Relaxed structures from a DFT study of a free-standing 0.46 nm diameter [100] nanowire of WSi2 (I4/mmm); 4 atoms per repeat

They can include metastable forms, forms that only their symmetry keeps from distorting, and reference structures, such as a clean host or a free molecule. Many lattices were held, and may come from another functional.

A wire (2 Si and 2 W atoms), relaxed in PBEsol:
4
Lattice="3.2138 0 0 0 14.2 0 0 -7.1 12.2976" pbc="T F F"
Si 1.607 3.55 4.487
W 0 2.425 6.149
W 0 4.675 6.149
Si 1.607 3.55 7.811

A wire (2 Si and 2 W atoms), relaxed in r2SCAN:
4
Lattice="3.2138 0 0 0 14.2 0 0 -7.1 12.2976" pbc="T F F"
Si 1.607 3.55 4.469
W 0 2.432 6.149
W 0 4.668 6.149
Si 1.607 3.55 7.828

A wire (2 Si and 2 W atoms, net moment 1.7 μB), relaxed in r2SCAN:
4
Lattice="3.2138 0 0 0 14.2 0 0 -7.1 12.2976" pbc="T F F"
Si 1.607 3.55 4.458
W 0 2.428 6.149
W 0 4.672 6.149
Si 1.607 3.55 7.839
